Relaxed surfaces of Gd2Ni7Fe3 (Cmmm)

Miller indices refer to the conventional cell with roughly a = 5.0 Å, b = 8.5 Å, c = 8.0 Å. A slab's termination, or an adsorbate's site, needn't be the most stable one. Unless it was free, the lattice is the bulk crystal's, which may come from another functional.

A (110) slab (9 Fe, 6 Gd and 21 Ni atoms, net moment 8.2 μB), relaxed in r2SCAN with the first 12 atoms held:
36
Lattice="4.8932 0 0 0 7.9948 0 0 0 26.7937" pbc="T T F"
Fe 0.085 0 11.976
Gd 2.532 2.051 11.976
Ni 0.085 3.997 11.976
Gd 2.532 5.944 11.976
Ni 0.088 1.992 13.419
Ni 0.088 6.003 13.419
Fe 1.351 0 14.119
Ni 3.798 0 14.119
Ni 1.351 3.997 14.119
Fe 3.798 3.997 14.119
Ni 2.614 1.992 14.818
Ni 2.614 6.003 14.818
Fe 2.471 0 7.811
Gd 4.881 2.097 7.757
Ni 2.354 3.997 7.814
Gd 4.881 5.898 7.757
Ni 2.433 1.99 9.109
Ni 2.433 6.005 9.109
Ni 1.249 0 9.839
Fe 3.73 0 9.784
Fe 1.249 3.997 9.844
Ni 3.719 3.997 9.824
Ni 0.082 1.992 10.524
Ni 0.082 6.003 10.524
Fe 2.631 0 16.309
Gd 0.184 2.066 16.26
Ni 2.613 3.997 16.285
Gd 0.184 5.929 16.26
Ni 2.659 1.979 17.939
Ni 2.659 6.016 17.939
Ni 1.29 0 18.239
Ni 3.996 3.997 18.263
Fe 3.812 0 18.514
Fe 1.537 3.997 18.475
Ni 0.219 2.024 18.89
Ni 0.219 5.97 18.89

A (010) slab (9 Fe, 6 Gd and 21 Ni atoms, net moment 8.2 μB), relaxed in r2SCAN with the first 12 atoms held:
36
Lattice="4.9778 0 0 0 7.9948 0 0 0 26.644" pbc="T T F"
Ni 2.489 1.992 11.903
Ni 2.489 6.003 11.903
Fe 1.244 0 12.635
Fe 3.733 0 12.635
Ni 1.244 3.997 12.635
Ni 3.733 3.997 12.635
Ni 0 1.992 13.366
Ni 0 6.003 13.366
Ni 0 0 14.741
Gd 2.489 2.051 14.741
Fe 0 3.997 14.741
Gd 2.489 5.944 14.741
Ni 0 1.986 7.944
Ni 0 6.009 7.944
Fe 1.231 0 8.351
Fe 3.747 0 8.351
Ni 1.21 3.997 8.571
Ni 3.767 3.997 8.571
Ni 2.489 1.98 8.892
Ni 2.489 6.015 8.892
Ni 2.489 0 10.457
Gd 0 2.031 10.547
Fe 2.489 3.997 10.526
Gd 0 5.964 10.547
Ni 0 1.982 16.121
Ni 0 6.013 16.121
Ni 1.226 3.997 16.837
Ni 3.752 3.997 16.837
Fe 1.23 0 16.872
Fe 3.748 0 16.872
Ni 2.489 2.011 17.602
Ni 2.489 5.984 17.602
Ni 2.489 0 18.849
Fe 2.489 3.997 18.82
Gd 0 2.051 18.868
Gd 0 5.944 18.868

A (001) slab (6 Fe, 4 Gd and 14 Ni atoms, net moment 5.7 μB), relaxed in r2SCAN with the first 12 atoms held:
24
Lattice="4.8932 0 0 -2.3612 4.2858 0 0 0 29.4231" pbc="T T F"
Fe 2.447 0 11.687
Fe -1.181 2.143 11.687
Ni 1.266 2.143 11.687
Gd 0 0 13.738
Ni 2.45 1.444 13.679
Ni 0.082 2.842 13.679
Ni 2.447 0 15.685
Ni -1.181 2.143 15.685
Fe 1.266 2.143 15.685
Gd 0 0 17.631
Ni 2.45 1.444 17.69
Ni 0.082 2.842 17.69
Fe 1.266 2.143 7.63
Ni 2.447 0 7.78
Ni -1.181 2.143 7.78
Gd 0 0 9.586
Ni 2.439 1.45 9.704
Ni 0.092 2.836 9.704
Fe 2.447 0 19.695
Fe -1.181 2.143 19.695
Ni 1.266 2.143 19.676
Ni 2.48 1.425 21.599
Ni 0.052 2.86 21.599
Gd 0 0 21.717

A (111) slab (9 Fe, 6 Gd and 21 Ni atoms, net moment 8.4 μB), relaxed in r2SCAN with the first 12 atoms held:
36
Lattice="4.8932 0 0 2.3612 9.0711 0 0 0 26.0741" pbc="T T F"
Gd 4.893 1.808 11.467
Ni 2.444 5.973 12.062
Ni 2.447 3.523 12.387
Ni 3.627 8.059 12.387
Fe 6.074 8.059 12.387
Ni 2.45 1.073 12.712
Gd 4.893 5.239 13.306
Ni 4.976 0.413 13.944
Fe 1.266 2.511 14.275
Ni 3.713 2.511 14.275
Fe 2.447 7.046 14.275
Ni 2.45 4.609 14.607
Gd 2.398 3.918 7.862
Fe 1.191 1.014 8.549
Ni 4.779 7.909 8.461
Ni 3.677 0.963 8.705
Ni 4.756 5.514 8.697
Ni 4.857 3.049 8.974
Gd 2.36 7.331 9.55
Ni 2.421 2.458 10.123
Fe 2.449 0.002 10.489
Ni 1.202 4.544 10.492
Fe 3.637 4.53 10.508
Ni 4.819 6.632 10.848
Gd 4.904 8.823 15.238
Ni 5.01 3.912 15.887
Ni 4.952 1.451 16.131
Ni 6.129 6.043 16.126
Fe 3.653 6.009 16.235
Ni 2.485 8.029 16.708
Gd 2.576 3.148 17.057
Ni 4.923 7.545 17.596
Ni 1.482 0.593 17.885
Fe 5.067 5.088 17.992
Fe 3.865 0.495 18.096
Ni 5.018 2.662 18.138

A (101) slab (15 Fe, 10 Gd and 35 Ni atoms, net moment 13.7 μB), relaxed in r2SCAN with the first 14 atoms held:
60
Lattice="8.4258 0 0 0 9.4178 0 0 0 25.9442" pbc="T T F"
Ni 4.213 0 11.916
Fe 0 4.709 11.916
Gd 4.213 6.361 12.944
Gd 0 1.741 13
Ni 2.838 1.691 12.968
Ni 5.588 1.691 12.968
Ni 2.106 4.051 12.972
Ni 6.319 4.051 12.972
Ni 1.375 6.411 12.976
Ni 7.051 6.411 12.976
Fe 2.106 8.76 12.972
Fe 6.319 8.76 12.972
Fe 4.213 3.393 14.029
Ni 0 8.102 14.029
Fe 0 7.381 7.792
Gd 4.213 8.873 8.688
Fe 2.071 1.954 8.79
Fe 6.355 1.954 8.79
Gd 0 4.491 8.783
Ni 1.988 6.638 8.823
Ni 6.437 6.638 8.823
Ni 1.339 9.024 8.827
Ni 7.087 9.024 8.827
Ni 2.893 4.233 8.877
Ni 5.532 4.233 8.877
Fe 4.213 6.017 9.711
Ni 0 1.346 9.809
Fe 2.144 0.661 10.829
Fe 6.281 0.661 10.829
Ni 1.358 3.054 10.807
Ni 7.068 3.054 10.807
Ni 2.882 7.739 10.827
Ni 5.543 7.739 10.827
Gd 4.213 3.05 10.934
Ni 2.102 5.364 10.867
Ni 6.324 5.364 10.867
Gd 0 7.678 10.873
Gd 0 5.049 15.038
Ni 1.359 0.342 15.103
Ni 7.067 0.342 15.103
Gd 4.213 0.429 15.058
Ni 2.111 2.723 15.069
Ni 6.314 2.723 15.069
Fe 2.098 7.436 15.1
Fe 6.328 7.436 15.1
Ni 2.875 5.025 15.167
Ni 5.551 5.025 15.167
Ni 4.213 6.779 16.137
Fe 0 2.07 16.23
Ni 2.859 8.574 17.038
Ni 5.567 8.574 17.038
Ni 2.109 1.439 17.089
Ni 6.317 1.439 17.089
Ni 1.384 3.841 17.094
Ni 7.042 3.841 17.094
Gd 4.213 3.564 17.168
Fe 2.149 6.179 17.181
Fe 6.277 6.179 17.181
Gd 0 8.478 17.267
Ni 0 5.661 17.84

A (021) slab (9 Fe, 6 Gd and 21 Ni atoms, net moment 8.2 μB), relaxed in r2SCAN with the first 14 atoms held:
36
Lattice="4.9778 0 0 -2.4889 9.0368 0 0 0 25.935" pbc="T T F"
Gd 2.489 3.778 10.791
Ni 0 7.916 11.417
Fe 1.244 0.982 11.698
Fe 3.733 0.982 11.698
Fe 0 5.5 11.698
Ni 0 3.085 11.979
Gd 2.489 7.222 12.606
Ni 2.489 2.403 13.274
Ni 2.489 0 13.562
Ni -1.244 4.518 13.562
Ni 1.244 4.518 13.562
Ni 0 6.634 13.849
Gd 0 1.814 14.518
Ni 2.489 5.952 15.144
Ni 0 0.82 7.821
Fe 1.265 2.924 7.968
Fe 3.713 2.924 7.968
Fe 2.489 7.4 8.079
Ni 2.489 4.924 8.406
Gd 2.489 0.194 8.914
Ni 0 4.481 9.308
Ni 0 2.03 9.831
Ni -1.243 6.479 9.857
Ni 1.243 6.479 9.857
Ni 2.489 8.629 10.101
Fe 2.489 3.542 15.403
Fe -1.237 8.046 15.458
Fe 1.237 8.046 15.458
Ni 2.489 1.099 15.697
Gd 0 5.232 16.37
Ni 0 0.511 16.98
Ni 1.214 2.6 17.169
Ni 3.764 2.6 17.169
Ni 2.489 7.109 17.246
Ni 2.489 4.71 17.408
Gd 0 9.015 18.081

A (130) slab (15 Fe, 10 Gd and 35 Ni atoms, net moment 13.6 μB), relaxed in r2SCAN with the first 16 atoms held:
60
Lattice="7.9948 0 0 0 8.5732 0 0 0 27.6105" pbc="T T F"
Ni 0 2.07 12.582
Fe 3.997 2.07 12.582
Fe 0 6.357 12.582
Ni 3.997 6.357 12.582
Ni 1.992 2.746 13.779
Ni 6.003 2.746 13.779
Fe 0 4.189 13.805
Ni 3.997 4.189 13.805
Ni 1.992 5.633 13.831
Ni 6.003 5.633 13.831
Gd 2.051 8.476 13.805
Gd 5.944 8.476 13.805
Fe 0 2.021 15.028
Ni 3.997 2.021 15.028
Ni 0 6.308 15.028
Fe 3.997 6.308 15.028
Fe 0 6.37 7.78
Ni 0 2.043 7.898
Fe 0 4.226 8.879
Ni 1.997 5.601 8.932
Ni 5.998 5.601 8.932
Gd 1.995 0.009 8.951
Gd 6 0.009 8.951
Ni 2.01 2.933 8.999
Ni 5.985 2.933 8.999
Ni 3.997 4.283 9.14
Ni 0 6.387 10.094
Fe 3.997 6.41 10.106
Fe 0 2.085 10.158
Ni 3.997 2.14 10.154
Ni 1.998 7.107 11.285
Ni 5.997 7.107 11.285
Ni 3.997 8.522 11.305
Ni 1.99 1.364 11.361
Ni 6.005 1.364 11.361
Gd 2.049 4.25 11.404
Gd 5.946 4.25 11.404
Fe 0 8.5 11.383
Gd 2.019 4.141 16.206
Gd 5.976 4.141 16.206
Ni 3.997 8.404 16.243
Ni 1.981 1.24 16.315
Ni 6.013 1.24 16.315
Ni 1.974 7.011 16.258
Ni 6.02 7.011 16.258
Fe 0 8.422 16.31
Fe 3.997 1.927 17.406
Ni 0 2.029 17.481
Ni 3.997 6.305 17.485
Fe 0 6.252 17.564
Ni 2.005 2.747 18.572
Ni 5.99 2.747 18.572
Ni 3.997 4.066 18.569
Ni 1.972 5.424 18.626
Ni 6.022 5.424 18.626
Gd 2.096 8.383 18.689
Gd 5.899 8.383 18.689
Fe 0 4.082 18.795
Ni 3.997 1.907 19.646
Fe 3.997 6.016 19.782

A (100) slab (15 Fe, 10 Gd and 35 Ni atoms, net moment 14.6 μB), relaxed in r2SCAN:
60
Lattice="7.9948 0 0 0 8.4258 0 0 0 27.8246" pbc="T T F"
Fe 0 2.294 7.817
Ni 3.997 2.139 7.867
Gd 2.052 0.012 8.94
Gd 5.943 0.012 8.94
Ni 2.013 2.896 8.913
Ni 5.982 2.896 8.913
Fe 3.997 4.282 8.909
Ni 1.969 5.532 9.148
Ni 6.025 5.532 9.148
Ni 0 4.248 9.152
Fe 0 2.068 10.12
Ni 3.997 2.082 10.186
Ni 3.997 6.336 10.158
Fe 0 6.359 10.184
Ni 1.996 7.057 11.341
Ni 5.999 7.057 11.341
Ni 1.988 1.34 11.401
Ni 6.007 1.34 11.401
Ni 0 8.41 11.418
Fe 3.997 8.41 11.404
Gd 2.069 4.184 11.459
Gd 5.925 4.184 11.459
Fe 0 2.071 12.658
Ni 3.997 2.068 12.677
Fe 0 6.311 12.68
Ni 3.997 6.316 12.669
Ni 1.986 2.803 13.912
Ni 6.009 2.803 13.912
Ni 0 4.184 13.912
Fe 3.997 4.196 13.912
Ni 1.989 5.564 13.912
Ni 6.006 5.564 13.912
Gd 2.06 8.392 13.912
Gd 5.935 8.392 13.912
Ni 3.997 2.068 15.148
Fe 0 6.311 15.145
Fe 0 2.071 15.167
Ni 3.997 6.316 15.155
Ni 1.988 1.34 16.424
Ni 6.007 1.34 16.424
Gd 2.069 4.184 16.366
Gd 5.925 4.184 16.366
Ni 0 8.41 16.406
Fe 3.997 8.41 16.421
Ni 1.996 7.057 16.483
Ni 5.999 7.057 16.483
Ni 3.997 2.082 17.639
Fe 0 6.359 17.641
Fe 0 2.068 17.705
Ni 3.997 6.336 17.666
Ni 0 4.248 18.673
Ni 1.969 5.532 18.677
Ni 6.025 5.532 18.677
Gd 2.052 0.012 18.884
Gd 5.943 0.012 18.884
Ni 2.013 2.896 18.912
Ni 5.982 2.896 18.912
Fe 3.997 4.282 18.916
Ni 3.997 2.139 19.958
Fe 0 2.294 20.007

A (131) slab (15 Fe, 10 Gd and 35 Ni atoms, net moment 13.2 μB), relaxed in r2SCAN with the first 24 atoms held:
60
Lattice="8.5732 0 0 4.2379 8.3606 0 0 0 26.5132" pbc="T T F"
Fe 4.287 0 11.199
Ni 2.119 4.18 11.199
Fe 6.406 4.18 11.199
Ni 2.843 1.897 11.806
Ni 5.73 1.912 11.757
Gd 8.573 1.961 11.799
Ni 4.287 3.822 12.368
Ni 6.406 8.003 12.368
Fe 10.692 8.003 12.368
Ni 5.73 5.748 12.93
Gd 8.573 5.684 12.938
Ni 11.416 5.733 12.98
Fe 2.168 3.465 13.538
Ni 6.454 3.465 13.538
Fe 4.287 7.645 13.538
Ni 1.492 1.196 14.096
Gd 4.335 1.246 14.138
Ni 7.179 1.181 14.145
Ni 8.622 3.107 14.707
Fe 6.454 7.287 14.707
Ni 10.741 7.287 14.707
Gd 4.335 4.968 15.277
Ni 7.179 5.017 15.319
Ni 10.065 5.032 15.269
Fe 6.389 1.002 7.767
Ni 2.199 1.009 7.876
Ni 4.167 5.255 8.01
Gd 8.443 7.085 8.294
Ni 11.349 7.149 8.331
Ni 5.567 7.148 8.356
Fe 8.557 0.72 8.773
Fe 10.636 4.85 8.891
Ni 6.262 4.88 8.986
Gd 4.233 2.718 9.432
Ni 7.209 2.651 9.374
Ni 9.817 2.656 9.383
Fe 2.137 0.375 10.035
Ni 6.408 0.4 10.001
Ni 8.511 4.558 10.017
Ni 9.95 6.488 10.548
Gd 4.226 6.398 10.64
Ni 7.109 6.48 10.631
Ni 2.208 2.76 15.881
Fe 6.51 2.754 15.858
Fe 8.637 6.888 15.93
Ni 5.774 0.426 16.432
Gd 8.66 0.515 16.382
Ni 2.965 0.442 16.494
Ni 4.403 2.362 17.059
Ni 6.469 6.562 17.095
Fe 10.812 6.556 17.138
Gd 8.649 4.202 17.57
Ni 3.07 4.319 17.644
Ni 5.707 4.293 17.565
Ni 6.597 2.029 18.045
Fe 2.335 2.065 18.135
Fe 4.393 6.202 18.293
Ni 11.681 8.216 18.621
Ni 5.653 8.288 18.58
Gd 8.63 8.167 18.694

A (112) slab (12 Fe, 8 Gd and 28 Ni atoms, net moment 10.7 μB), relaxed in r2SCAN with the first 20 atoms held:
48
Lattice="4.8932 0 0 -0.1708 11.7212 0 0 0 27.5447" pbc="T T F"
Gd 4.722 10.322 12.037
Fe 1.181 1.567 12.075
Ni 3.627 1.567 12.075
Gd 2.361 4.533 12.113
Fe 1.095 7.428 12.075
Ni 3.542 7.428 12.075
Ni 4.811 3.437 13.054
Ni 2.279 9.307 13.065
Fe 2.447 0 13.536
Ni -0.085 5.861 13.536
Ni 2.444 2.414 14.008
Ni -0.088 8.284 14.018
Gd 0 1.399 15.036
Ni 1.181 4.294 14.998
Fe 3.627 4.294 14.998
Gd 2.361 7.188 14.96
Ni 1.095 10.154 14.998
Fe 3.542 10.154 14.998
Ni 2.45 0.303 15.978
Ni -0.082 6.173 15.988
Ni 4.763 0.327 7.866
Ni 4.777 2.675 8.374
Gd 2.344 1.772 9.135
Fe 3.575 4.72 9.097
Fe 3.334 10.538 9.146
Ni 1.181 4.604 9.248
Gd -0.048 7.809 9.254
Ni 0.906 10.552 9.268
Ni 4.782 0.76 10.156
Ni 2.352 6.491 10.186
Fe 4.802 3.168 10.637
Ni 2.278 8.953 10.565
Ni 4.769 5.646 10.989
Ni 2.272 11.414 11.097
Ni 2.435 2.717 16.42
Fe -0.082 8.62 16.48
Ni 2.46 5.103 16.967
Ni -0.07 11.029 16.972
Ni 3.721 1.224 17.823
Gd 0.022 3.982 17.826
Fe 1.242 1.172 17.946
Ni 3.577 7.029 17.889
Gd 2.389 9.968 17.879
Fe 1.11 6.962 17.965
Ni 2.473 3.158 18.72
Ni -0.037 8.769 18.88
Fe 2.499 5.462 19.323
Ni 2.368 7.889 19.691

A (201) slab (15 Fe, 10 Gd and 35 Ni atoms, net moment 13.7 μB), relaxed in r2SCAN with the first 24 atoms held:
60
Lattice="8.4258 0 0 4.2129 8.3732 0 0 0 26.6835" pbc="T T F"
Ni 4.213 0 11.255
Ni 2.106 4.187 11.255
Ni 6.319 4.187 11.255
Ni 2.838 1.902 11.847
Ni 5.588 1.902 11.847
Gd 8.426 1.958 11.864
Fe 4.213 3.817 12.443
Fe 6.319 8.003 12.443
Fe 10.532 8.003 12.443
Ni 5.588 5.732 13.039
Gd 8.426 5.675 13.021
Ni 11.264 5.732 13.039
Ni 2.106 3.447 13.631
Ni 6.319 3.447 13.631
Ni 4.213 7.633 13.631
Ni 1.375 1.162 14.223
Gd 4.213 1.218 14.241
Ni 7.051 1.162 14.223
Fe 8.426 3.077 14.819
Fe 6.319 7.263 14.819
Fe 10.532 7.263 14.819
Gd 4.213 4.935 15.398
Ni 7.051 4.992 15.415
Ni 9.8 4.992 15.415
Fe 4.213 5.341 7.75
Fe 1.946 1.065 7.809
Fe 6.48 1.065 7.809
Gd 8.426 7.123 8.283
Ni 5.53 7.186 8.38
Ni 11.322 7.186 8.38
Ni 6.2 4.916 8.956
Ni 10.651 4.916 8.956
Ni 8.426 0.711 9.056
Gd 4.213 2.73 9.448
Ni 7.111 2.672 9.465
Ni 9.74 2.672 9.465
Fe 2.172 0.392 10.03
Fe 6.254 0.392 10.03
Fe 8.426 4.566 9.989
Ni 7.074 6.482 10.622
Ni 9.778 6.482 10.622
Gd 4.213 6.395 10.689
Ni 2.098 2.73 15.999
Ni 6.328 2.73 15.999
Ni 8.426 6.867 16.053
Ni 2.851 0.404 16.587
Ni 5.574 0.404 16.587
Gd 8.426 0.454 16.551
Fe 4.213 2.343 17.243
Fe 6.327 6.507 17.249
Fe 10.524 6.507 17.249
Gd 8.426 4.093 17.748
Ni 2.897 4.262 17.772
Ni 5.529 4.262 17.772
Ni 4.213 6.226 18.195
Ni 2.127 1.955 18.253
Ni 6.299 1.955 18.253
Ni 5.529 8.155 18.767
Ni 11.323 8.155 18.767
Gd 8.426 8.151 18.899

A (011) slab (12 Fe, 8 Gd and 28 Ni atoms, net moment 11.3 μB), relaxed in r2SCAN with the first 20 atoms held:
48
Lattice="4.9778 0 0 0 11.6151 0 0 0 26.969" pbc="T T F"
Ni 2.489 2.368 11.587
Ni 0 8.185 11.597
Ni 1.244 4.279 12.538
Ni 3.733 4.279 12.538
Gd 2.489 7.147 12.5
Fe 1.244 10.087 12.538
Fe 3.733 10.087 12.538
Gd 0 1.412 12.576
Ni 2.489 0.374 13.479
Ni 0 6.191 13.49
Fe 2.489 2.751 13.988
Ni 0 8.559 13.988
Ni 2.489 5.129 14.497
Ni 0 10.927 14.487
Ni 1.244 1.223 15.438
Ni 3.733 1.223 15.438
Gd 0 4.091 15.4
Fe 1.244 7.031 15.438
Fe 3.733 7.031 15.438
Gd 2.489 9.971 15.476
Ni 0 0.614 7.872
Ni 0 3.051 8.283
Fe 2.489 8.77 8.32
Ni 2.489 11.233 8.656
Ni 0 5.353 8.86
Fe 1.268 1.531 9.593
Fe 3.71 1.531 9.593
Gd 2.489 4.54 9.659
Ni 1.244 7.295 9.67
Ni 3.734 7.295 9.67
Gd 0 10.207 9.678
Ni 0 3.429 10.583
Ni 2.489 9.25 10.581
Ni 2.489 0.009 11.064
Fe 0 5.799 11.123
Ni 2.489 3.112 16.408
Ni 0 8.893 16.367
Ni 2.489 5.513 16.87
Fe 0 11.347 16.918
Ni 0 2.142 17.38
Ni 2.489 7.887 17.425
Gd 2.489 0.941 18.233
Ni 1.291 9.848 18.156
Ni 3.686 9.848 18.156
Gd 0 6.876 18.291
Fe 1.248 3.923 18.36
Fe 3.73 3.923 18.36
Ni 2.489 5.784 19.151

A (110) slab (18 Fe, 12 Gd and 42 Ni atoms, net moment 17 μB), relaxed in r2SCAN:
72
Lattice="4.8932 0 0 0 15.9895 0 0 0 28.2373" pbc="T T F"
Gd 4.871 13.812 7.811
Fe 2.411 0.031 7.869
Gd 0.09 10.042 7.878
Ni 2.365 11.923 7.876
Ni 2.423 13.997 9.106
Ni 2.521 9.978 9.237
Ni 2.522 2.005 9.27
Ni 2.457 6.002 9.292
Fe 1.184 4.001 9.728
Fe 3.785 15.988 9.748
Fe 3.717 7.994 9.781
Ni 1.29 0.002 9.894
Ni 3.578 4.026 9.941
Ni 1.3 8.018 9.877
Fe 1.275 11.977 9.909
Ni 3.741 12.003 9.866
Ni 0.026 2.026 10.256
Ni 0.04 6.008 10.253
Ni 0.063 9.989 10.573
Ni 0.11 14.002 10.574
Gd 2.501 2.071 11.944
Ni 0.079 4.01 11.924
Gd 2.511 5.933 11.948
Fe 0.081 0.059 11.965
Fe 0.091 7.948 11.953
Gd 2.542 10.031 12.026
Ni 0.088 11.992 12.019
Gd 2.556 13.965 11.99
Ni 0.08 2.002 13.423
Ni 0.082 6.001 13.435
Ni 0.102 9.976 13.441
Ni 0.106 14.008 13.429
Fe 1.351 0 14.114
Ni 3.8 0.001 14.121
Ni 1.343 4.001 14.104
Fe 3.793 4.003 14.075
Fe 1.352 7.995 14.123
Ni 3.796 7.996 14.117
Ni 1.36 11.996 14.134
Fe 3.803 11.998 14.162
Ni 2.601 1.981 14.797
Ni 2.597 6.014 14.808
Ni 2.623 9.997 14.814
Ni 2.621 13.996 14.802
Gd 0.161 2.036 16.212
Ni 2.615 3.997 16.218
Gd 0.147 5.971 16.247
Fe 2.622 8.054 16.273
Gd 0.202 10.065 16.293
Ni 2.623 12.004 16.314
Gd 0.192 13.928 16.289
Fe 2.612 15.943 16.285
Ni 2.64 1.994 17.664
Ni 2.592 6.007 17.663
Ni 2.676 10.021 17.981
Ni 2.663 14.003 17.984
Fe 1.428 3.983 18.328
Ni 1.413 7.997 18.343
Ni 4.018 12.021 18.296
Ni 1.403 0.023 18.36
Ni 3.855 4.008 18.372
Fe 3.879 0 18.456
Fe 3.811 7.993 18.49
Fe 1.519 11.996 18.509
Ni 0.246 13.997 18.945
Ni 0.182 1.983 19
Ni 0.181 10 18.967
Ni 0.28 6.002 19.131
Gd 2.612 2.047 20.36
Ni 0.338 3.928 20.361
Gd 2.725 5.817 20.426
Fe 0.291 8.026 20.368

A (010) slab (18 Fe, 12 Gd and 42 Ni atoms, net moment 16.1 μB), relaxed in r2SCAN:
72
Lattice="4.9778 0 0 0 15.9895 0 0 0 28.0186" pbc="T T F"
Ni 2.489 7.996 7.831
Gd 0 10.066 7.809
Fe 2.489 12.027 7.83
Gd 0 13.874 7.828
Ni 2.489 9.998 9.035
Ni 2.489 14.03 9.066
Ni 2.489 5.996 9.22
Ni 2.489 1.989 9.321
Fe 1.245 0.01 9.713
Fe 3.733 0.01 9.713
Fe 1.229 7.97 9.78
Fe 3.749 7.97 9.78
Ni 1.226 11.989 9.805
Ni 3.752 11.989 9.805
Ni 1.293 4.005 9.962
Ni 3.685 4.005 9.962
Ni 0 2.003 10.252
Ni 0 5.994 10.304
Ni 0 9.953 10.538
Ni 0 14.033 10.524
Ni 0 0.07 11.859
Gd 2.489 2.022 11.925
Fe 0 3.986 11.925
Gd 2.489 5.951 11.93
Ni 0 7.932 11.891
Gd 2.489 10.026 11.9
Fe 0 11.996 11.884
Gd 2.489 13.968 11.884
Ni 0 9.964 13.246
Ni 0 14.026 13.236
Ni 0 2.014 13.332
Ni 0 5.979 13.336
Fe 1.243 -0.001 14
Fe 3.735 -0.001 14
Ni 1.254 3.998 14.044
Ni 3.724 3.998 14.044
Fe 1.246 7.993 14.019
Fe 3.732 7.993 14.019
Ni 1.235 11.993 13.975
Ni 3.743 11.993 13.975
Ni 2.489 10.009 14.687
Ni 2.489 13.974 14.682
Ni 2.489 1.969 14.773
Ni 2.489 6.031 14.783
Gd 0 2.031 16.119
Fe 2.489 4.002 16.134
Gd 0 5.973 16.135
Gd 0 10.016 16.093
Fe 2.489 11.981 16.093
Gd 0 13.946 16.089
Ni 2.489 15.927 16.128
Ni 2.489 8.064 16.159
Ni 2.489 1.958 17.481
Ni 2.489 6.038 17.494
Ni 2.489 13.989 17.714
Ni 2.489 9.998 17.767
Ni 1.196 12 18.056
Ni 3.781 12 18.056
Ni 1.263 3.994 18.213
Ni 3.714 3.994 18.213
Fe 1.26 15.965 18.239
Fe 3.717 15.965 18.239
Fe 1.244 8.004 18.305
Fe 3.734 8.004 18.305
Ni 0 9.984 18.698
Ni 0 13.991 18.798
Ni 0 2.003 18.983
Ni 0 6.036 18.952
Ni 0 0.001 20.187
Gd 2.489 2.071 20.21
Fe 0 4.032 20.189
Gd 2.489 5.879 20.191
